Relaxed structures: LaAl2C2

One point defect at a time was put into LaAl2C2: C vacancy; La vacancy; C interstitial. The perfect cell has 30 atoms. Its lattice was held, and the atoms relaxed.

A neutral C vacancy in LaAl2C2 (P-3m1), 30-atom cell, relaxed in r2SCAN (VASP):
{"group": "P31m", "cell": {"a": 6.058, "c": 13.195}, "sites": [["Al", "1a", 0, 0, 0.1796], ["Al", "1a", 0, 0, 0.6853], ["Al", "2b", "1/3", "2/3", 0.1839], ["Al", "2b", "1/3", "2/3", 0.6868], ["Al", "3c", 0, 0.333, 0.8144], ["Al", "3c", 0, 0.3476, 0.3139], ["C", "1a", 0, 0, 0.8476], ["C", "2b", "1/3", "2/3", 0.3448], ["C", "2b", "1/3", "2/3", 0.8476], ["C", "3c", 0, 0.3305, 0.1556], ["C", "3c", 0, 0.3338, 0.6535], ["La", "3c", 0, 0.6539, 0.5019], ["La", "3c", 0, 0.6659, 0.998]]}

A neutral C vacancy in LaAl2C2 (P-3m1), 30-atom cell, relaxed in PBEsol (VASP):
{"group": "P31m", "cell": {"a": 6.045, "c": 13.06}, "sites": [["Al", "1a", 0, 0, 0.1786], ["Al", "1a", 0, 0, 0.6839], ["Al", "2b", "1/3", "2/3", 0.1833], ["Al", "2b", "1/3", "2/3", 0.686], ["Al", "3c", 0, 0.3328, 0.8154], ["Al", "3c", 0, 0.3448, 0.3149], ["C", "1a", 0, 0, 0.8492], ["C", "2b", "1/3", "2/3", 0.3471], ["C", "2b", "1/3", "2/3", 0.8494], ["C", "3c", 0, 0.3308, 0.1535], ["C", "3c", 0, 0.3342, 0.6515], ["La", "3c", 0, 0.6538, 0.5022], ["La", "3c", 0, 0.6659, 0.9982]]}

A neutral La vacancy in LaAl2C2 (P-3m1), 30-atom cell, relaxed in r2SCAN (VASP):
{"group": "P-31m", "cell": {"a": 6.058, "c": 13.195}, "sites": [["Al", "6k", 0, 0.3196, 0.1823], ["Al", "6k", 0, 0.3392, 0.6876], ["C", "6k", 0, 0.33, 0.3465], ["C", "6k", 0, 0.3443, 0.8507], ["La", "1b", 0, 0, 0.5], ["La", "2c", "1/3", "2/3", 0], ["La", "2d", "1/3", "2/3", 0.5]]}

A neutral La vacancy in LaAl2C2 (P-3m1), 30-atom cell, relaxed in PBEsol (VASP):
{"group": "P-31m", "cell": {"a": 6.045, "c": 13.06}, "sites": [["Al", "6k", 0, 0.3188, 0.1812], ["Al", "6k", 0, 0.3394, 0.6865], ["C", "6k", 0, 0.3298, 0.349], ["C", "6k", 0, 0.3449, 0.8515], ["La", "1b", 0, 0, 0.5], ["La", "2c", "1/3", "2/3", 0], ["La", "2d", "1/3", "2/3", 0.5]]}

A neutral C interstitial in LaAl2C2 (P-3m1), 30-atom cell, relaxed in r2SCAN (VASP):
31
Lattice="0 6.0578 0 -5.2462 -3.0289 0 0 0 13.1947" pbc="T T T"
C -5.164 0.962 1.936
C -1.662 0.966 1.939
C -3.416 3.985 1.939
Al -5.15 -1.05 2.377
Al -3.414 1.956 2.377
Al -1.664 4.999 2.383
Al -1.618 0.974 4.045
Al -3.401 3.943 4.045
Al -5.151 0.955 4.07
C -5.133 -1.066 4.502
C -3.393 1.95 4.502
C -1.628 4.978 4.469
La -3.278 -0.127 6.335
La -5.179 2.97 6.607
La -1.665 3 6.607
C -4.73 0.711 7.847
C -1.689 1.06 8.6
C -3.511 3.961 8.6
C -0.321 4.224 8.802
Al -5.175 -1.059 9.008
Al -3.419 1.982 9.008
Al -1.961 -0.887 9.087
Al -1.712 1.045 10.744
Al -3.509 3.99 10.744
Al -0.068 4.078 10.796
C -5.221 -0.991 11.122
C -3.501 1.989 11.122
C -1.807 -0.976 11.206
La -3.462 -0.021 13.137
La -5.213 3.008 13.176
La -1.714 3.01 13.176

A neutral C interstitial in LaAl2C2 (P-3m1), 30-atom cell, relaxed in PBEsol (VASP):
31
Lattice="0 6.0448 0 -5.235 -3.0224 0 0 0 13.0596" pbc="T T T"
C -5.155 0.961 1.892
C -1.659 0.966 1.896
C -3.411 3.977 1.896
Al -5.14 -1.046 2.34
Al -3.409 1.952 2.34
Al -1.661 4.989 2.344
Al -5.137 0.951 4.045
Al -1.613 0.97 4.014
Al -3.392 3.934 4.014
C -1.623 4.967 4.44
C -5.12 -1.066 4.479
C -3.381 1.945 4.479
La -3.266 -0.129 6.273
La -5.164 2.963 6.532
La -1.658 2.991 6.532
C -4.724 0.713 7.769
C -1.678 1.059 8.485
C -3.501 3.947 8.485
C -0.34 4.226 8.705
Al -5.158 -1.059 8.903
Al -3.407 1.974 8.903
Al -1.976 -0.874 8.985
Al -1.703 1.043 10.65
Al -3.5 3.976 10.65
Al -0.072 4.072 10.699
C -5.206 -0.987 11.028
C -3.493 1.98 11.028
C -1.806 -0.972 11.12
La -3.455 -0.02 13.005
La -5.201 3.003 13.041
La -1.711 3.002 13.041
